Relaxed structures: Fm-3m PbS(110) on I-42d CuGaS2(110)

3 cells of PbS(110) on 2 of CuGaS2(110), with [1-1-2] along [1-10]; the film is strained by +3.1% and +1.6% in the plane and −1.9% along its normal. The learned potential PET-MAD placed the film on the substrate, for up to three pairs of terminations. DFT then relaxed up to 6 Å on each side of the interface, with the rest of the substrate held and the rest of the film rigid, and the same atoms of each slab alone.

The interface (24 Cu, 24 Ga, 33 Pb and 81 S atoms), relaxed in r2SCAN+rVV10:
162
Lattice="4.3727 6.0972 0 -8.5019 6.0972 0 0 0 57.6" pbc="T T F"
S -3.189 2.337 6.79
S -5.254 8.434 6.79
S -7.486 5.406 7.115
S -1.048 5.406 7.115
Cu -1.369 3.237 7.644
Ga -5.573 6.471 7.635
Ga 0.864 6.471 7.635
Cu -3.434 9.334 7.644
Cu -6.149 8.968 8.812
Cu 0.289 8.968 8.812
S 0.088 2.283 9.023
S -4.242 5.25 8.99
S 2.195 5.25 8.99
Ga -2.126 6.092 8.987
Ga 4.312 6.092 8.987
S -1.976 8.38 9.023
S -3.174 2.287 10.856
Ga -1.013 3.061 10.866
S -7.455 5.346 10.874
S -1.018 5.346 10.874
Cu -5.294 6.093 10.852
Cu 1.143 6.093 10.852
S -5.239 8.384 10.856
Ga -3.078 9.158 10.866
Cu 0 0 12.742
S 0.029 2.285 12.744
Ga -4.251 3.049 12.742
Ga 2.186 3.049 12.742
S -4.22 5.337 12.741
S 2.218 5.337 12.741
Cu -2.065 6.097 12.742
S -2.035 8.382 12.744
S -3.187 2.288 14.62
Cu -1.032 3.049 14.618
S -1.003 5.334 14.617
Ga -5.283 6.097 14.618
Ga 1.154 6.097 14.618
S -5.252 8.385 14.62
Cu -3.097 9.146 14.618
S -3.067 11.431 14.617
Ga 0 0 16.494
S 0.031 2.288 16.492
Cu -4.251 3.049 16.494
Cu 2.186 3.049 16.494
S -4.221 5.334 16.496
S 2.216 5.334 16.496
Ga -2.065 6.097 16.494
S -2.033 8.385 16.492
Ga -1.032 3.049 18.37
S -7.438 5.337 18.372
S -1.001 5.337 18.372
Cu -5.283 6.097 18.37
Cu 1.154 6.097 18.37
S -5.254 8.382 18.368
S 1.183 8.382 18.368
Ga -3.097 9.146 18.37
Cu 0 0 20.246
S 0.029 2.285 20.247
Ga -4.251 3.049 20.246
Ga 2.186 3.049 20.246
S -4.22 5.337 20.244
S 2.218 5.337 20.244
Cu -2.065 6.097 20.246
S -2.035 8.382 20.247
S -3.187 2.288 22.123
Cu -1.032 3.049 22.121
S -1.003 5.334 22.12
Ga -5.283 6.097 22.121
Ga 1.154 6.097 22.121
S -5.252 8.385 22.123
Cu -3.097 9.146 22.121
S -3.067 11.431 22.12
Ga 0.002 0.011 23.985
S 0.041 2.294 23.984
S -4.214 5.341 24.009
S 2.222 5.325 24.001
Ga -2.062 6.112 23.979
S -2.044 8.393 23.963
Cu 0.104 9.152 23.998
Cu -6.29 9.125 24.052
Ga -1.069 3.027 25.848
S -7.358 5.334 25.836
S -3.23 2.324 25.899
S -0.997 5.327 25.857
Cu 1.149 6.146 25.854
Ga -3.1 9.133 25.857
Cu -5.166 6.09 25.956
S -5.266 8.378 25.973
Cu -2.543 6.179 27.239
Cu -0.202 0.197 27.317
S 2.212 5.362 27.707
S -2.021 8.328 27.663
S -0.092 2.37 27.775
Ga 2.077 3.113 27.811
Ga 0.141 9.111 27.866
S -4.438 5.29 27.965
S -3.188 2.436 29.833
Pb -6.709 5.86 29.896
S -6.217 8.603 30.021
Pb 1.62 5.843 30.325
Pb -2.589 6.248 30.285
S -2.587 8.944 30.668
S -4.777 5.852 32.013
S 3.925 5.94 32.096
Pb -0.398 8.986 32.185
Pb -0.469 2.784 32.276
Pb -4.639 9.059 32.31
S -0.57 5.822 32.396
S -2.468 2.671 34.291
S 1.428 2.675 34.3
Pb -6.934 5.911 34.307
Pb 1.676 5.937 34.313
Pb -2.575 5.943 34.362
S -2.565 8.81 34.479
Pb -0.52 2.79 36.395
S -4.771 5.839 36.395
S -0.479 5.839 36.395
S 3.812 5.839 36.395
Pb -4.73 8.888 36.395
Pb -0.439 8.888 36.395
S -2.666 2.79 38.457
S 1.626 2.79 38.457
Pb -6.916 5.839 38.457
Pb -2.625 5.839 38.457
Pb 1.666 5.839 38.457
S -2.584 8.888 38.457
Pb -0.52 2.79 40.519
S -4.771 5.839 40.519
S -0.479 5.839 40.519
S 3.812 5.839 40.519
Pb -4.73 8.888 40.519
Pb -0.439 8.888 40.519
S -2.666 2.79 42.581
S 1.626 2.79 42.581
Pb -6.916 5.839 42.581
Pb -2.625 5.839 42.581
Pb 1.666 5.839 42.581
S -2.584 8.888 42.581
Pb -0.52 2.79 44.643
S -4.771 5.839 44.643
S -0.479 5.839 44.643
S 3.812 5.839 44.643
Pb -4.73 8.888 44.643
Pb -0.439 8.888 44.643
S -2.66 2.978 46.607
S 1.631 2.978 46.607
Pb -6.924 5.702 46.636
Pb -2.632 5.702 46.636
Pb 1.659 5.702 46.636
S -2.579 9.075 46.607
Pb -0.517 2.687 48.902
Pb -4.727 8.784 48.902
Pb -0.436 8.784 48.902
S -4.765 5.659 48.99
S -0.474 5.658 48.99
S 3.818 5.659 48.99
S -2.664 2.482 50.693
S 1.627 2.482 50.693
S -2.583 8.579 50.693
Pb -6.904 5.928 50.782
Pb -2.613 5.928 50.782
Pb 1.679 5.928 50.782

The strained slab of Fm-3m PbS(110) alone (33 Pb and 33 S atoms), relaxed in r2SCAN+rVV10:
66
Lattice="4.3727 6.0972 0 -8.5019 6.0972 0 0 0 33.6" pbc="T T F"
S -2.693 2.762 6.623
S 1.599 2.764 6.624
Pb -6.918 6.222 6.558
Pb -2.627 6.22 6.556
Pb 1.667 6.22 6.556
S -2.612 8.86 6.622
Pb -0.535 2.959 8.421
S -4.774 5.978 8.352
S -0.483 5.977 8.35
S 3.81 5.979 8.352
Pb -4.745 9.057 8.42
Pb -0.455 9.055 8.42
S -2.692 2.634 10.706
S 1.601 2.634 10.707
Pb -6.921 6.014 10.677
Pb -2.63 6.013 10.677
Pb 1.661 6.013 10.676
S -2.611 8.73 10.707
Pb -0.534 2.815 12.674
S -4.785 5.864 12.674
S -0.493 5.864 12.674
S 3.798 5.863 12.674
Pb -4.744 8.912 12.674
Pb -0.453 8.912 12.674
S -2.68 2.815 14.736
S 1.612 2.815 14.736
Pb -6.93 5.864 14.736
Pb -2.639 5.864 14.736
Pb 1.652 5.863 14.736
S -2.598 8.912 14.736
Pb -0.534 2.815 16.798
S -4.785 5.864 16.798
S -0.493 5.864 16.798
S 3.798 5.863 16.798
Pb -4.744 8.912 16.798
Pb -0.453 8.912 16.798
S -2.68 2.815 18.86
S 1.612 2.815 18.86
Pb -6.93 5.864 18.86
Pb -2.639 5.864 18.86
Pb 1.652 5.863 18.86
S -2.598 8.912 18.86
Pb -0.534 2.815 20.922
S -4.785 5.864 20.922
S -0.493 5.864 20.922
S 3.798 5.863 20.922
Pb -4.744 8.912 20.922
Pb -0.453 8.912 20.922
S -2.674 3.002 22.886
S 1.617 3.002 22.886
Pb -6.938 5.727 22.915
Pb -2.646 5.727 22.915
Pb 1.645 5.727 22.915
S -2.593 9.1 22.886
Pb -0.531 2.711 25.181
Pb -4.741 8.809 25.181
Pb -0.45 8.809 25.181
S -4.779 5.683 25.269
S -0.488 5.683 25.269
S 3.804 5.683 25.269
S -2.678 2.507 26.972
S 1.613 2.507 26.972
S -2.597 8.604 26.972
Pb -6.918 5.953 27.061
Pb -2.627 5.953 27.061
Pb 1.665 5.953 27.061
